Relaxed surfaces of Ir2B (P63/mmc)

Miller indices refer to the conventional cell with roughly a = 2.8 Å, c = 10.5 Å. A slab's termination, or an adsorbate's site, needn't be the most stable one. Unless it was free, the lattice is the bulk crystal's, which may come from another functional.

A (0001) slab (2 B and 4 Ir atoms), relaxed in RPBE:
6
Lattice="2.7915 0 0 -1.3957 2.4175 0 0 0 22.7199" pbc="T T F"
Ir 1.396 0.806 7.138
B 0 1.612 8.608
Ir 1.396 0.806 10.15
Ir 0 1.612 12.57
B 1.396 0.806 14.112
Ir 0 1.612 15.582

A (0001) slab with CO added as an adsorbate (8 B, 1 C, 16 Ir and 1 O atoms), relaxed in RPBE with the first 12 atoms held:
26
Lattice="5.5829 0 0 -2.7915 4.835 0 0 0 22.7199" pbc="T T F"
Ir 1.396 0.806 5.888
Ir 4.187 0.806 5.888
Ir 0 3.223 5.888
Ir 2.791 3.223 5.888
B 0 1.612 7.358
B 2.791 1.612 7.358
B -1.396 4.029 7.358
B 1.396 4.029 7.358
Ir 1.396 0.806 8.9
Ir 4.187 0.806 8.9
Ir 0 3.223 8.9
Ir 2.791 3.223 8.9
Ir 2.792 1.62 11.29
Ir -1.4 4.03 11.289
Ir 1.401 4.03 11.289
Ir 0 1.615 11.51
B 1.489 0.753 12.841
B 4.095 0.753 12.841
B 2.792 3.225 12.845
B 0 3.334 12.842
Ir 2.791 1.616 14.342
Ir -1.399 4.028 14.342
Ir 1.399 4.028 14.342
Ir 0 1.613 14.431
C 0.001 1.615 16.308
O 0.002 1.616 17.466

A (0001) slab with CO added as an adsorbate (8 B, 1 C, 16 Ir and 1 O atoms), relaxed in RPBE with the first 12 atoms held:
26
Lattice="5.5829 0 0 -2.7915 4.835 0 0 0 22.7199" pbc="T T F"
Ir 1.396 0.806 5.888
Ir 4.187 0.806 5.888
Ir 0 3.223 5.888
Ir 2.791 3.223 5.888
B 0 1.612 7.358
B 2.791 1.612 7.358
B -1.396 4.029 7.358
B 1.396 4.029 7.358
Ir 1.396 0.806 8.9
Ir 4.187 0.806 8.9
Ir 0 3.223 8.9
Ir 2.791 3.223 8.9
Ir 2.8 1.602 11.302
Ir -1.4 4.027 11.297
Ir 0.012 1.615 11.383
Ir 1.395 4.01 11.38
B 4.156 0.817 12.847
B -0.044 3.246 12.849
B 1.43 0.779 12.854
B 2.826 3.202 12.855
Ir 2.746 1.634 14.342
Ir -1.374 4.013 14.344
Ir -0.044 1.552 14.375
Ir 1.423 4.091 14.377
C 4.915 0.397 16.016
O 4.907 0.394 17.195
